Relaxed structures from a DFT study of these cases:
- tetrakis(dimethylamido)hafnium adsorbed on a full inhibitor layer of aniline (bound by aniline → C6H6N* + H*; 4.5 per nm²) on bare C54-TiSi2(001)
- the reaction Hf(NMe2)4 → C8H23HfN4* + H* (by C-H scission; Hf(NMe2)4 = tetrakis(dimethylamido)hafnium) at a full inhibitor layer of aniline (bound by aniline → C6H6N* + H*; 4.5 per nm²) on bare C54-TiSi2(001)
- the reaction [C6H6N]* + Hf(NMe2)4 → NMe2* + [C6H6N]Hf(NMe2)3 (Hf(NMe2)4 = tetrakis(dimethylamido)hafnium) at a full inhibitor layer of aniline (bound by aniline → C6H6N* + H*; 4.5 per nm²) on bare C54-TiSi2(001)
- the reaction Hf(NMe2)4 → Hf(NMe2)3* + NMe2* (Hf(NMe2)4 = tetrakis(dimethylamido)hafnium) at a full inhibitor layer of aniline (bound by aniline → C6H6N* + H*; 4.5 per nm²) on bare C54-TiSi2(001)
- tetrakis(dimethylamido)hafnium adsorbed on a full inhibitor layer of aniline (bound by aniline → C6H6N* + H*; 4.5 per nm²), less one molecule per cell, on bare C54-TiSi2(001)
- the reaction [C6H5N]H* + Hf(NMe2)4 → [C6H5N]Hf(NMe2)3* + HNMe2 (Hf(NMe2)4 = tetrakis(dimethylamido)hafnium) at a full inhibitor layer of aniline (bound by aniline → C6H6N* + H*; 4.5 per nm²), less one molecule per cell, on bare C54-TiSi2(001)
- the reaction Hf(NMe2)4 → Hf(NMe2)3* + NMe2* (Hf(NMe2)4 = tetrakis(dimethylamido)hafnium) at a full inhibitor layer of aniline (bound by aniline → C6H6N* + H*; 4.5 per nm²), less one molecule per cell, on bare C54-TiSi2(001)
- the reaction Hf(NMe2)4 → C8H23HfN4* + H* (by C-H scission; Hf(NMe2)4 = tetrakis(dimethylamido)hafnium) at a full inhibitor layer of aniline (bound by aniline → C6H6N* + H*; 4.5 per nm²), less one molecule per cell, on bare C54-TiSi2(001)

They can include metastable forms and reference structures, such as a clean host or a free molecule. Learned potentials proposed many of the starting structures, and made any amorphous part.

A slab (C42H49N7Si64Ti32), relaxed in r2SCAN+rVV10 with the first 48 atoms held:
194
Lattice="12.5473 0 0 -1.763 12.492 0 0 0 27.5" pbc="T T F"
Si 4.962 0.254 6
Ti 2.242 0.781 6
Si 12.07 1.307 6
Si 9.447 1.816 6
Ti 6.727 2.342 6
Si 4.008 2.869 6
Si 1.384 3.377 6
Ti 11.212 3.904 6
Si 8.493 4.43 6
Si 5.869 4.939 6
Ti 3.15 5.465 6
Si 0.43 5.992 6
Si 10.354 6.5 6
Ti 7.634 7.027 6
Si 4.915 7.553 6
Si 2.292 8.062 6
Ti -0.428 8.588 6
Si 9.4 9.115 6
Si 6.776 9.623 6
Ti 4.057 10.15 6
Si 1.338 10.676 6
Si -1.286 11.184 6
Ti 8.542 11.711 6
Si 5.822 12.238 6
Ti 0 0 8.127
Si 9.828 0.527 8.127
Si 7.204 1.035 8.127
Ti 4.485 1.562 8.127
Si 1.765 2.088 8.127
Si 11.689 2.596 8.127
Ti 8.97 3.123 8.127
Si 6.25 3.65 8.127
Si 3.627 4.158 8.127
Ti 0.907 4.684 8.127
Si 10.735 5.211 8.127
Si 8.112 5.719 8.127
Ti 5.392 6.246 8.127
Si 2.673 6.773 8.127
Si 0.049 7.281 8.127
Ti 9.877 7.808 8.127
Si 7.158 8.334 8.127
Si 4.534 8.842 8.127
Ti 1.815 9.369 8.127
Si -0.905 9.896 8.127
Si 9.019 10.404 8.127
Ti 6.299 10.931 8.127
Si 3.58 11.457 8.127
Si 0.956 11.965 8.127
Si 8.975 6.695 10.242
Ti 3.604 7.814 10.238
Si 3.581 0.489 10.281
Si 0.963 1.064 10.259
Ti 10.769 1.577 10.259
Si 8.068 2.056 10.272
Si 5.412 2.567 10.257
Ti 2.703 3.121 10.319
Si 0.003 3.619 10.281
Si 9.905 4.158 10.272
Ti 7.177 4.671 10.291
Si 4.427 5.228 10.281
Si 1.843 5.744 10.278
Ti -0.858 6.236 10.288
Si 6.302 7.286 10.275
Si 0.916 8.294 10.288
Si 10.799 8.808 10.275
Si 5.351 9.863 10.277
Si 2.709 10.419 10.273
Ti 0.012 10.936 10.272
Si 9.834 11.483 10.278
Si 7.215 12.05 10.301
Ti 4.53 12.47 10.258
Ti 8.073 9.417 10.479
H 7.087 9.792 12.113
Si 5.769 1.339 12.313
Si 10.262 2.943 12.346
Si 7.67 3.264 12.31
Si 4.041 6.491 12.329
Si 8.599 7.771 12.306
Si 3.061 9.178 12.335
Si 0.531 9.534 12.33
Si 4.774 11.076 12.323
Si 11.312 0.461 12.392
Si 3.236 1.694 12.35
Ti 4.968 3.844 12.426
Si 2.431 4.51 12.435
Si -0.459 4.908 12.369
Si 6.546 5.939 12.405
Si 11.146 7.606 12.352
Si -0.405 12.259 12.356
Ti 10.456 10.14 12.46
Ti 0.549 2.379 12.6
Ti 9.369 5.378 12.577
Ti 5.755 8.453 12.575
Si 8.115 11.085 12.615
Ti 2.232 11.663 12.62
Ti 8.449 0.776 12.684
Ti 1.322 6.97 12.675
H 5.761 11.528 13.443
H 3.487 3.997 13.644
H 6.098 4.886 13.609
H -1.094 11.39 13.557
H 11.879 1.206 13.663
H 0.047 5.634 13.651
H 8.335 9.272 14.086
N 8.791 10.187 14.081
N 1.005 3 14.45
H 0.796 3.994 14.526
N 9.07 5.31 14.522
N 5.741 8.713 14.545
N 1.564 7.205 14.617
N 2.366 11.606 14.56
N 8.518 0.907 14.658
H 5.827 9.715 14.73
H 6.211 2.241 14.818
H 8.383 6.027 14.751
H 2.509 7.563 14.764
H 3.112 12.273 14.783
H 11.091 3.61 14.896
H 5.229 6.112 14.911
H 9.468 0.724 14.983
H 0.073 10.306 15.025
H 1.664 0.5 15.247
H 11.516 6.666 15.176
H 9.954 12.429 15.181
C 9.041 10.491 15.45
C 6.48 1.718 15.727
C 1.481 2.606 15.689
C 10.402 3.674 15.728
C 9.306 4.544 15.653
C 1.989 10.981 15.739
C 7.686 0.996 15.765
C 5.296 6.685 15.825
C 5.533 8.068 15.756
C 0.999 6.978 15.86
C 0.738 10.361 15.879
C 9.639 11.673 15.889
C 1.768 1.27 16.004
C -0.364 6.681 16.03
H 8.257 8.583 16.059
C 8.708 9.512 16.393
H 1.454 4.618 16.454
C 1.662 3.581 16.689
H 7.616 5.326 16.735
H 4.748 2.398 16.786
C 8.472 4.659 16.778
H 3.817 11.472 16.752
C 5.677 1.84 16.852
H 11.534 2.322 16.924
C 10.655 2.954 16.883
H 2.853 7.316 16.897
H 5.735 9.858 16.942
C 2.838 11.02 16.856
C 8.044 0.393 16.986
C 5.134 6.047 17.046
C 1.81 7.043 17.008
C 5.563 8.786 16.968
H 7.209 12.325 17.044
H 4.952 4.977 17.062
C 0.321 9.887 17.111
H -0.66 9.436 17.201
C 9.862 11.873 17.246
C 2.166 0.93 17.289
C -0.871 6.418 17.295
H 10.625 6.177 17.403
H 0.584 12.384 17.529
H 12.105 0.295 17.57
C 8.934 9.72 17.744
C 8.727 3.929 17.927
C 9.822 3.072 17.991
C 2.072 3.233 17.962
C 7.244 0.531 18.11
C 6.056 1.257 18.056
C 2.419 10.533 18.083
C 5.192 6.764 18.237
C 5.396 8.141 18.183
C 1.148 9.988 18.226
C 9.506 10.909 18.181
C 2.314 1.899 18.276
C 1.296 6.769 18.261
C -0.05 6.447 18.416
H 8.662 8.944 18.451
H 2.186 4.011 18.709
H 8.062 4.03 18.778
H 5.424 1.351 18.93
H 10.024 2.504 18.891
H 3.088 10.592 18.934
H 7.554 0.062 19.038
H 1.952 6.824 19.123
H 5.428 8.724 19.097
H 5.066 6.262 19.188
H 0.811 9.618 19.187
H 9.696 11.076 19.234
H 2.621 1.611 19.275
H -0.458 6.226 19.396

A slab (C44H66HfN10Si64Ti32), relaxed in r2SCAN+rVV10 with the first 48 atoms held:
217
Lattice="12.5473 0 0 -1.763 12.492 0 0 0 30" pbc="T T F"
Si 4.962 0.254 6
Ti 2.242 0.781 6
Si 12.07 1.307 6
Si 9.447 1.816 6
Ti 6.727 2.342 6
Si 4.008 2.869 6
Si 1.384 3.377 6
Ti 11.212 3.904 6
Si 8.493 4.43 6
Si 5.869 4.939 6
Ti 3.15 5.465 6
Si 0.43 5.992 6
Si 10.354 6.5 6
Ti 7.634 7.027 6
Si 4.915 7.553 6
Si 2.292 8.062 6
Ti -0.428 8.588 6
Si 9.4 9.115 6
Si 6.776 9.623 6
Ti 4.057 10.15 6
Si 1.338 10.676 6
Si -1.286 11.184 6
Ti 8.542 11.711 6
Si 5.822 12.238 6
Ti 0 0 8.127
Si 9.828 0.527 8.127
Si 7.204 1.035 8.127
Ti 4.485 1.562 8.127
Si 1.765 2.088 8.127
Si 11.689 2.596 8.127
Ti 8.97 3.123 8.127
Si 6.25 3.65 8.127
Si 3.627 4.158 8.127
Ti 0.907 4.684 8.127
Si 10.735 5.211 8.127
Si 8.112 5.719 8.127
Ti 5.392 6.246 8.127
Si 2.673 6.773 8.127
Si 0.049 7.281 8.127
Ti 9.877 7.808 8.127
Si 7.158 8.334 8.127
Si 4.534 8.842 8.127
Ti 1.815 9.369 8.127
Si -0.905 9.896 8.127
Si 9.019 10.404 8.127
Ti 6.299 10.931 8.127
Si 3.58 11.457 8.127
Si 0.956 11.965 8.127
Si 5.395 2.602 10.245
Ti 3.599 7.814 10.216
Si 3.569 0.489 10.281
Si 0.937 1.043 10.312
Ti 10.76 1.575 10.256
Si 8.071 2.057 10.272
Ti 2.695 3.13 10.328
Si -0.006 3.604 10.283
Si 9.887 4.168 10.278
Ti 7.17 4.688 10.307
Si 4.424 5.249 10.294
Si 1.843 5.748 10.278
Ti -0.867 6.233 10.306
Si 8.942 6.748 10.267
Si 6.307 7.312 10.285
Si 0.91 8.299 10.292
Si 10.81 8.829 10.26
Ti 8.104 9.378 10.312
Si 5.406 9.832 10.268
Si 2.74 10.409 10.284
Ti 0.035 10.915 10.266
Si 9.864 11.474 10.287
Si 7.228 11.985 10.286
Ti 4.536 12.462 10.319
Si 5.773 1.444 12.306
Si 7.691 3.256 12.322
Si 4.044 6.558 12.338
Si 11.127 7.645 12.34
Si 8.556 7.948 12.318
Si 3.168 9.175 12.33
Si 0.565 9.548 12.348
Si 5.109 10.989 12.339
Si 11.085 0.293 12.352
Si 3.225 1.701 12.358
Si 10.259 2.949 12.351
Ti 4.943 3.878 12.436
Si -0.434 4.898 12.387
Si 6.571 5.956 12.429
Ti 10.336 10.126 12.424
Si -0.364 12.178 12.394
Si 2.396 4.528 12.454
Si 7.75 10.713 12.458
Ti 8.477 0.746 12.616
Ti 0.467 2.317 12.638
Ti 9.35 5.435 12.559
Ti 5.836 8.521 12.644
Ti 2.322 11.678 12.586
Ti 1.312 6.977 12.686
H -1.207 11.392 13.536
H 11.873 0.938 13.551
H 6.092 4.91 13.627
H 3.433 4.04 13.664
H -0.011 5.626 13.686
H 8.765 10.24 13.666
N 0.791 2.804 14.524
N 9.06 5.485 14.492
N 2.609 11.638 14.507
N 8.529 0.572 14.587
H 0.319 3.706 14.625
N 1.547 7.161 14.63
N 5.884 8.624 14.618
H 8.536 6.344 14.661
H 3.409 12.244 14.709
H 2.5 7.484 14.802
H 6.18 9.575 14.841
H 7.577 12.475 14.779
H 4.907 6.145 14.901
H 6.484 2.238 14.996
H 10.619 3.378 15.028
H 2.338 0.691 15.142
H 11.462 6.785 15.135
H 0.26 10.516 15.063
C 9.108 4.769 15.676
C 2.276 10.955 15.666
C 7.844 0.761 15.773
C 1.31 2.483 15.767
C 9.975 3.682 15.845
C 5.168 6.632 15.832
C 5.668 7.945 15.803
C 6.756 1.645 15.862
C 0.954 6.898 15.854
C 0.991 10.428 15.859
C 2.111 1.349 15.974
C -0.43 6.706 15.996
H 10.128 9.416 16.012
H 8.512 10.121 15.951
H -1.447 11.594 16.47
H 9.513 12.383 16.466
H 7.622 5.998 16.633
C 9.263 9.7 16.642
H 4.211 11.236 16.556
H 0.422 4.202 16.721
C 3.211 10.843 16.705
C 8.299 5.159 16.756
C 8.217 0.059 16.937
C 1.042 3.324 16.865
H 2.808 7.037 16.925
H 7.31 11.88 16.908
H 4.597 4.951 17.018
C 4.993 5.96 17.032
C 1.747 6.842 17.012
C 5.949 8.562 17.038
H 6.309 9.586 17.047
C 6.06 1.796 17.051
H 5.218 2.478 17.089
C 10.041 3.023 17.062
H 8.838 8.785 17.064
C 0.637 9.878 17.079
C 10.231 11.829 17.098
C 2.623 1.076 17.234
H 10.741 2.203 17.181
C 11.571 6.442 17.244
H -0.367 9.5 17.234
H 10.503 6.284 17.328
H 3.24 0.199 17.379
N 9.632 10.639 17.673
H 12.34 0.033 17.872
C 2.853 10.277 17.918
C 8.357 4.481 17.96
C 7.515 0.219 18.122
C 1.555 3.039 18.118
C 9.237 3.418 18.126
C 1.56 9.81 18.118
C 6.427 1.083 18.189
C 1.196 6.567 18.248
C 5.293 6.576 18.243
C 5.766 7.887 18.232
C 2.354 1.916 18.311
C -0.174 6.36 18.378
H 3.591 10.209 18.711
H 7.71 4.786 18.774
H 1.332 3.707 18.942
H 10.166 0.765 19.002
H 9.915 7.789 18.98
H 6.061 12.149 18.998
H 5.869 1.199 19.11
H 9.282 2.898 19.072
H 1.844 6.527 19.118
H 1.264 9.376 19.062
H 5.147 6.048 19.178
H 8.318 7.062 19.185
H 5.997 8.396 19.161
H 2.765 1.693 19.289
H -0.613 6.141 19.344
C 9.134 7.564 19.721
Hf 9.68 10.406 19.719
H -0.642 12.287 19.96
C 10.289 0.833 20.083
H 0.828 11.347 20.193
H 11.022 1.629 20.296
H 9.57 6.842 20.428
N 8.693 8.777 20.381
H 9.324 1.159 20.501
N -0.986 10.287 20.524
C -0.193 11.499 20.573
N 8.938 12.057 20.629
H 6.891 7.965 21.135
H 0.589 8.966 21.055
H -1.048 8.348 21.318
C -0.432 9.249 21.36
C 7.777 8.526 21.467
H -0.11 11.888 21.602
H 7.435 9.467 21.902
C 9.088 12.109 22.071
H 8.249 7.931 22.264
H 11.55 0.409 22.378
H -0.367 9.564 22.415
H 9.477 11.16 22.457
H 8.128 12.301 22.572

A slab (C44H66HfN10Si64Ti32), relaxed in r2SCAN+rVV10 with the first 48 atoms held:
217
Lattice="12.5473 0 0 -1.763 12.492 0 0 0 30" pbc="T T F"
Si 4.962 0.254 6
Ti 2.242 0.781 6
Si 12.07 1.307 6
Si 9.447 1.816 6
Ti 6.727 2.342 6
Si 4.008 2.869 6
Si 1.384 3.377 6
Ti 11.212 3.904 6
Si 8.493 4.43 6
Si 5.869 4.939 6
Ti 3.15 5.465 6
Si 0.43 5.992 6
Si 10.354 6.5 6
Ti 7.634 7.027 6
Si 4.915 7.553 6
Si 2.292 8.062 6
Ti -0.428 8.588 6
Si 9.4 9.115 6
Si 6.776 9.623 6
Ti 4.057 10.15 6
Si 1.338 10.676 6
Si -1.286 11.184 6
Ti 8.542 11.711 6
Si 5.822 12.238 6
Ti 0 0 8.127
Si 9.828 0.527 8.127
Si 7.204 1.035 8.127
Ti 4.485 1.562 8.127
Si 1.765 2.088 8.127
Si 11.689 2.596 8.127
Ti 8.97 3.123 8.127
Si 6.25 3.65 8.127
Si 3.627 4.158 8.127
Ti 0.907 4.684 8.127
Si 10.735 5.211 8.127
Si 8.112 5.719 8.127
Ti 5.392 6.246 8.127
Si 2.673 6.773 8.127
Si 0.049 7.281 8.127
Ti 9.877 7.808 8.127
Si 7.158 8.334 8.127
Si 4.534 8.842 8.127
Ti 1.815 9.369 8.127
Si -0.905 9.896 8.127
Si 9.019 10.404 8.127
Ti 6.299 10.931 8.127
Si 3.58 11.457 8.127
Si 0.956 11.965 8.127
Si 5.395 2.599 10.236
Ti 3.598 7.817 10.223
Si 3.577 0.48 10.288
Si 0.94 1.041 10.306
Ti 10.763 1.573 10.258
Si 8.076 2.056 10.273
Ti 2.696 3.123 10.325
Si -0.007 3.609 10.272
Si 9.892 4.166 10.281
Ti 7.172 4.686 10.296
Si 4.432 5.237 10.272
Si 1.836 5.747 10.275
Ti -0.866 6.235 10.306
Si 8.944 6.745 10.271
Si 6.308 7.308 10.289
Si 0.908 8.305 10.293
Si 10.807 8.828 10.264
Ti 8.104 9.377 10.323
Si 5.404 9.833 10.279
Si 2.731 10.429 10.281
Ti 0.028 10.918 10.267
Si 9.855 11.477 10.293
Si 7.236 11.986 10.293
Ti 4.545 12.458 10.316
Si 5.763 1.432 12.284
Si 7.676 3.267 12.314
Si 4.064 6.518 12.302
Si 8.567 7.94 12.333
Si 3.165 9.211 12.311
Si 0.561 9.554 12.347
Si 11.085 0.315 12.382
Si 3.218 1.692 12.362
Si 10.241 2.933 12.351
Ti 4.948 3.879 12.421
Si 2.414 4.529 12.431
Si -0.407 4.89 12.376
Si 6.594 5.945 12.424
Si 11.135 7.648 12.351
Ti 10.337 10.128 12.426
Si 5.112 10.99 12.361
Si -0.373 12.182 12.392
Si 7.744 10.713 12.482
Ti 8.455 0.761 12.628
Ti 0.482 2.34 12.613
Ti 9.373 5.429 12.57
Ti 5.831 8.502 12.642
Ti 2.31 11.672 12.63
Ti 1.322 6.983 12.67
H -1.193 11.389 13.543
H 11.877 0.979 13.574
H 6.111 4.907 13.614
H 0.06 5.677 13.646
H 3.444 4.026 13.651
H 8.766 10.227 13.672
N 0.922 2.871 14.478
N 9.164 5.417 14.514
N 8.373 0.73 14.6
H 0.729 3.869 14.559
N 1.63 7.249 14.599
N 5.843 8.494 14.619
N 2.524 11.635 14.565
H 6.079 2.101 14.741
H 4.65 6.102 14.733
H 8.558 6.209 14.736
H 2.531 7.715 14.707
H 3.266 12.317 14.754
H 9.238 0.26 14.875
H 10.978 3.486 14.887
H 6.152 9.419 14.922
H 0.346 10.165 15.08
H 1.402 0.352 15.303
H -0.872 6.493 15.291
C 7.658 1.032 15.744
C 6.446 1.742 15.695
C 1.444 2.472 15.697
C 10.352 3.688 15.746
C 9.367 4.682 15.67
C 5.099 6.419 15.666
C 5.708 7.682 15.736
H 8.941 11.359 15.712
C 2.203 11.017 15.763
C 1.169 6.923 15.864
H 8.67 8.896 15.889
C 1.01 10.295 15.929
C 1.638 1.124 16.028
C -0.15 6.504 16.101
H 10.649 11.128 16.099
H 10.371 8.728 16.34
H 1.639 4.495 16.408
C 9.655 11.277 16.552
C 1.773 3.449 16.656
H 4.495 4.648 16.685
C 9.365 8.926 16.745
C 5.715 2.001 16.843
H 4.757 2.501 16.76
C 8.599 4.954 16.815
C 4.999 5.602 16.779
H 7.822 5.708 16.762
H 3.034 7.416 16.816
H 3.991 11.69 16.756
C 10.579 3.011 16.932
C 3.054 11.157 16.874
C 8.114 0.623 17.012
H 11.373 2.272 16.974
C 2.038 7.019 16.966
C 6.179 8.099 16.995
H 9.055 0.085 17.087
H 6.64 9.078 17.091
H 9.671 12.241 17.069
C 0.654 9.802 17.175
C 2.11 0.778 17.285
H -0.279 9.262 17.293
C -0.544 6.115 17.373
H 9.098 8.091 17.4
N 9.306 10.194 17.446
H 10.985 5.787 17.534
H 0.47 12.226 17.535
C 2.254 3.092 17.904
C 8.825 4.265 17.994
C 5.501 6.013 18.008
C 6.188 1.605 18.089
C 9.823 3.298 18.064
C 6.089 7.271 18.104
C 2.69 10.66 18.114
C 7.399 0.924 18.16
C 2.418 1.75 18.231
C 1.641 6.611 18.226
C 1.48 9.996 18.28
C 0.352 6.133 18.436
H 2.492 3.872 18.619
H 6.168 10.777 18.824
H 8.213 4.485 18.863
H 5.433 5.365 18.874
H 5.616 1.814 18.985
H 10.005 2.766 18.988
H 2.347 6.678 19.048
H 6.505 7.618 19.043
H 3.354 10.808 18.959
H 7.797 0.621 19.121
H -1.586 12.382 19.118
H 2.787 1.457 19.207
H 11.931 1.46 19.174
H 10.452 7.822 19.284
H 1.188 9.615 19.25
H 0.039 5.795 19.416
H 5.308 9.417 19.543
Hf 9.048 10.43 19.49
C 12.092 0.535 19.745
C 6.033 10.217 19.754
H -0.504 8.21 19.924
N 9.094 12.354 20.1
C 10.974 8.193 20.172
N 7.295 9.696 20.242
H 5.562 10.896 20.484
H 0.14 0.793 20.634
N 10.489 9.498 20.562
H 9.721 1.562 20.664
H 10.833 7.45 20.972
C 10.057 0.591 21.054
H 9.171 0.013 21.324
H 6.438 8.04 21.251
C 7.107 8.897 21.435
H -0.275 10.082 21.538
C -1.358 10.007 21.721
H 8.063 8.512 21.791
H 10.621 0.796 21.977
H 10.822 10.999 21.989
H 6.649 9.482 22.247
H 11.055 9.349 22.592

A slab (C44H66HfN10Si64Ti32), relaxed in r2SCAN+rVV10 with the first 48 atoms held:
217
Lattice="12.5473 0 0 -1.763 12.492 0 0 0 30" pbc="T T F"
Si 4.962 0.254 6
Ti 2.242 0.781 6
Si 12.07 1.307 6
Si 9.447 1.816 6
Ti 6.727 2.342 6
Si 4.008 2.869 6
Si 1.384 3.377 6
Ti 11.212 3.904 6
Si 8.493 4.43 6
Si 5.869 4.939 6
Ti 3.15 5.465 6
Si 0.43 5.992 6
Si 10.354 6.5 6
Ti 7.634 7.027 6
Si 4.915 7.553 6
Si 2.292 8.062 6
Ti -0.428 8.588 6
Si 9.4 9.115 6
Si 6.776 9.623 6
Ti 4.057 10.15 6
Si 1.338 10.676 6
Si -1.286 11.184 6
Ti 8.542 11.711 6
Si 5.822 12.238 6
Ti 0 0 8.127
Si 9.828 0.527 8.127
Si 7.204 1.035 8.127
Ti 4.485 1.562 8.127
Si 1.765 2.088 8.127
Si 11.689 2.596 8.127
Ti 8.97 3.123 8.127
Si 6.25 3.65 8.127
Si 3.627 4.158 8.127
Ti 0.907 4.684 8.127
Si 10.735 5.211 8.127
Si 8.112 5.719 8.127
Ti 5.392 6.246 8.127
Si 2.673 6.773 8.127
Si 0.049 7.281 8.127
Ti 9.877 7.808 8.127
Si 7.158 8.334 8.127
Si 4.534 8.842 8.127
Ti 1.815 9.369 8.127
Si -0.905 9.896 8.127
Si 9.019 10.404 8.127
Ti 6.299 10.931 8.127
Si 3.58 11.457 8.127
Si 0.956 11.965 8.127
Si 3.575 0.51 10.25
Si 5.402 2.597 10.217
Ti -0.878 6.251 10.247
Si 8.968 6.726 10.241
Si 10.01 11.343 10.178
Si 7.12 12.015 10.23
Si 8.078 2.059 10.259
Ti 2.69 3.158 10.339
Si 0 3.64 10.284
Si 9.893 4.141 10.287
Ti 7.187 4.689 10.318
Si 4.427 5.217 10.257
Si 1.802 5.74 10.32
Si 6.298 7.307 10.299
Ti 3.582 7.81 10.28
Si 0.898 8.311 10.279
Si 10.832 8.773 10.262
Ti 8.122 9.385 10.314
Si 5.418 9.807 10.263
Si 2.711 10.439 10.261
Ti 0.036 10.915 10.294
Ti 4.518 12.465 10.29
Si 0.909 1.024 10.354
Ti 10.763 1.582 10.357
Si 8.765 12.104 11.996
Si 5.754 1.44 12.268
Si 3.247 1.693 12.294
Si 7.789 3.225 12.305
Si -0.607 4.905 12.295
Si 4.078 6.417 12.324
Si 8.471 7.837 12.293
Si 3.099 9.27 12.305
Si 5.008 10.984 12.271
Ti 5.072 3.888 12.393
Si 6.587 5.97 12.447
Si 11.104 7.559 12.364
Si 0.55 9.521 12.359
Ti 10.345 10.061 12.378
Ti 0.54 2.408 12.512
Si -0.427 12.169 12.485
Ti 8.293 0.721 12.561
Si 10.412 2.868 12.599
Ti 9.348 5.429 12.558
Ti 1.326 7.002 12.623
Ti 2.266 11.728 12.581
Si 2.609 4.384 12.675
Ti 5.755 8.511 12.656
Si 7.706 10.164 12.818
H 0.559 0.773 13.354
H 0.228 5.63 13.432
H -1.288 11.245 13.545
H 6.138 4.875 13.65
H 3.884 3.967 13.75
H 8.931 9.983 13.854
N 1.567 3.647 14.107
H 11.136 0.338 14.214
N 11.309 2.462 14.17
H 0.983 4.438 14.377
N 8.161 0.443 14.535
N 8.943 5.342 14.506
N 2.727 11.824 14.525
N 1.652 7.232 14.591
N 5.355 8.674 14.616
H 3.5 12.48 14.629
H 8.87 4.344 14.695
H 2.616 7.542 14.722
H 5.256 9.683 14.723
H 6.872 12.04 14.664
H 1.844 1.047 14.838
H 11.419 4.492 14.823
C 11.196 1.19 14.889
H 8.81 7.999 14.872
H 6.673 2.609 15.011
H -0.966 6.85 15.131
H 0.732 10.135 15.097
C 11.346 3.484 15.225
H 5.458 6.062 15.238
C 2.107 3.134 15.316
H 12.086 1.061 15.513
H 10.321 1.184 15.545
C 2.156 1.764 15.587
C 8.71 6.009 15.69
C 7.79 0.924 15.762
H 10.432 3.436 15.825
C 1.064 7.111 15.831
C 8.653 7.41 15.767
C 2.397 11.336 15.761
C 6.991 2.074 15.9
H -0.365 3.3 15.907
C 5.228 8.116 15.863
C -0.315 6.895 16
C 1.293 10.485 15.957
H -1.386 11.405 15.961
H 2.487 5.09 16.123
C 5.292 6.727 16.078
H 9.414 11.272 16.22
C 2.518 4.026 16.319
C 10.398 11.131 16.69
C 2.621 1.304 16.817
H 4.971 10.016 16.841
H 3.955 12.415 16.773
C 8.178 0.255 16.945
H 8.545 4.202 16.85
C 8.523 5.285 16.886
H 2.908 7.417 16.889
H 10.51 10.06 16.905
C 3.115 11.747 16.905
H 7.012 11.842 16.854
H 2.749 0.23 16.957
C 1.852 7.215 16.997
C 8.394 8.044 16.972
C 5.031 8.944 16.989
H 8.313 9.125 16.99
C 6.584 2.501 17.153
H 5.955 3.379 17.218
C 0.914 10.112 17.236
C -0.86 6.79 17.273
C 5.169 6.217 17.359
H 10.623 6.641 17.379
H 0.068 9.448 17.362
H 5.252 5.149 17.501
C 2.944 3.574 17.556
C 3.029 2.203 17.819
H 10.465 1.797 17.898
N 10.52 11.927 17.891
H 10.592 3.553 18.109
C 8.298 5.929 18.09
C 8.229 7.318 18.147
C 7.777 0.703 18.193
C 2.735 11.36 18.176
C 6.971 1.833 18.312
H 3.241 4.3 18.304
C 1.302 7.097 18.259
C 4.888 8.416 18.26
C -0.066 6.892 18.412
C 1.617 10.549 18.358
C 4.957 7.041 18.461
H 8.509 11.723 18.516
Hf 0.894 0.902 18.576
C 10.798 2.582 18.576
H 3.511 1.831 18.72
N -0.335 2.452 18.876
C 9.526 11.576 18.896
H 8.155 5.337 18.989
H 3.313 11.704 19.029
H 8.087 0.159 19.079
H -0.008 4.515 19.145
H 1.951 7.201 19.124
H 8.017 7.823 19.081
H 4.718 9.087 19.096
H 9.631 10.531 19.217
H 6.65 2.184 19.286
H 1.328 10.214 19.345
H -0.516 6.825 19.396
H 10.19 2.527 19.491
H 4.867 6.619 19.455
C 0.124 3.571 19.684
H 9.627 12.209 19.791
H 1.189 3.485 19.916
H -0.798 10.858 20.297
N 1.639 0.359 20.383
H -0.424 3.632 20.635
H 2.522 2.22 20.853
C -0.35 11.559 21.002
C 2.326 1.244 21.302
H 0.596 11.121 21.347
H 3.296 0.819 21.595
H -1.01 11.642 21.878
H 1.748 1.413 22.222
